Relaxed point defects in BZn2Ir2 (Immm)

Each is one defect in a periodic cell, named by the atoms that it adds and removes. Nearby atoms may have rearranged, and its site needn't be the most stable one. Unless it was free, the lattice is the bulk crystal's, which may come from another functional.

One Zn vacancy (B12Ir24Zn23), relaxed in r2SCAN:
59
Lattice="-8.0712 5.5499 0 8.0712 5.5499 0 0 -5.5499 -8.9464" pbc="T T T"
Zn 2.295 -0.063 -7.486
Zn -2.262 -0.003 -7.45
Zn 5.809 0.003 -7.45
Zn -5.777 0.063 -7.486
Ir 0.036 1.401 -7.466
B -4.079 2.775 -7.479
B 4.034 2.775 -7.456
Ir 0.036 4.149 -7.466
Ir -0.019 -4.125 -7.444
Ir -0.019 -1.425 -7.444
B -0.02 -0.014 -5.971
Ir -4.039 1.368 -5.976
Ir 4.026 1.365 -5.964
Zn -6.324 2.775 -6.047
Zn -1.741 2.775 -5.992
Zn 1.751 2.775 -5.957
Ir -4.039 4.182 -5.976
Ir 4.026 4.185 -5.964
B -0.02 5.564 -5.971
Zn 6.307 2.775 -5.933
Ir -0.001 -1.41 -4.459
Zn -2.294 0 -4.473
Zn 2.279 0 -4.473
Ir -0.001 1.41 -4.487
B -4.042 2.775 -4.478
B 4.029 2.775 -4.468
Ir -0.001 4.14 -4.487
Zn -2.294 5.55 -4.473
Zn 2.279 5.55 -4.473
Ir -0.001 6.96 -4.459
B -0.02 0.014 -2.975
Ir -4.045 1.365 -2.982
Ir 4.032 1.368 -2.971
Zn -6.32 2.775 -2.99
Zn -1.764 2.775 -3.013
Zn 6.33 2.775 -2.954
Ir -4.045 4.185 -2.982
Ir 4.032 4.182 -2.971
B -0.02 5.536 -2.975
Zn 1.747 2.775 -2.899
Ir -0.019 1.425 -1.502
B -4.037 2.775 -1.49
B 3.993 2.775 -1.468
Ir -0.019 4.125 -1.502
Zn -2.262 5.547 -1.496
Zn 2.295 5.487 -1.46
Zn -5.777 5.613 -1.46
Zn 5.809 5.553 -1.496
Ir 0.036 6.951 -1.48
Ir 0.036 9.699 -1.48
Zn -1.737 2.775 0
Ir -4.029 4.186 0
Ir 4.115 4.186 0
B 0.098 5.505 0
B -7.973 5.595 0
Ir -3.956 6.914 0
Ir 4.042 6.914 0
Zn -1.705 8.325 0
Zn 1.774 8.325 0
